Relaxed structures: LaMoO4

In LaMoO4, a fraction x of the La atoms was replaced by Y. Every composition used one cell of 12 atoms with 2 of these sites, and the atoms and the lattice relaxed.

LaMoO4 (I41/amd), spin-polarized, relaxed in r2SCAN:
{"group": "I4_1/amd", "origin": 2, "cell": {"a": 7.54, "c": 6.85}, "sites": [["La", "4b", 0, 0.25, 0.375], ["Mo", "4a", 0, 0.25, 0.875], ["O", "16h", 0, 0.0705, 0.6951]]}

LaMoO4 (I41/amd), spin-polarized, relaxed in r2SCAN+rVV10:
{"group": "I4_1/amd", "origin": 2, "cell": {"a": 7.506, "c": 6.841}, "sites": [["La", "4b", 0, 0.25, 0.375], ["Mo", "4a", 0, 0.25, 0.875], ["O", "16h", 0, 0.07, 0.6949]]}

LaYMo2O8 (I-4m2), spin-polarized, relaxed in PBEsol:
{"group": "I-4m2", "cell": {"a": 7.338, "c": 6.674}, "sites": [["La", "2a", 0, 0, 0], ["Mo", "2b", 0, 0, 0.5], ["Mo", "2d", 0, 0.5, 0.75], ["O", "8i", 0, 0.1882, 0.3233], ["O", "8i", 0, 0.3219, 0.9421], ["Y", "2c", 0, 0.5, 0.25]]}

LaYMo2O8 (I-4m2), spin-polarized, relaxed in r2SCAN+rVV10:
{"group": "I-4m2", "cell": {"a": 7.337, "c": 6.727}, "sites": [["La", "2a", 0, 0, 0], ["Mo", "2b", 0, 0, 0.5], ["Mo", "2d", 0, 0.5, 0.75], ["O", "8i", 0, 0.1883, 0.3223], ["O", "8i", 0, 0.3218, 0.9401], ["Y", "2c", 0, 0.5, 0.25]]}

YMoO4 (I41/amd), spin-polarized, unstable to distortion according to a learned potential, relaxed in PBEsol:
{"group": "I4_1/amd", "origin": 2, "cell": {"a": 7.16, "c": 6.581}, "sites": [["Mo", "4a", 0, 0.25, 0.875], ["O", "16h", 0, 0.0639, 0.6865], ["Y", "4b", 0, 0.25, 0.375]]}

YMoO4 (I41/amd), spin-polarized, unstable to distortion according to a learned potential, relaxed in r2SCAN+rVV10:
{"group": "I4_1/amd", "origin": 2, "cell": {"a": 7.16, "c": 6.624}, "sites": [["Mo", "4a", 0, 0.25, 0.875], ["O", "16h", 0, 0.0632, 0.6875], ["Y", "4b", 0, 0.25, 0.375]]}
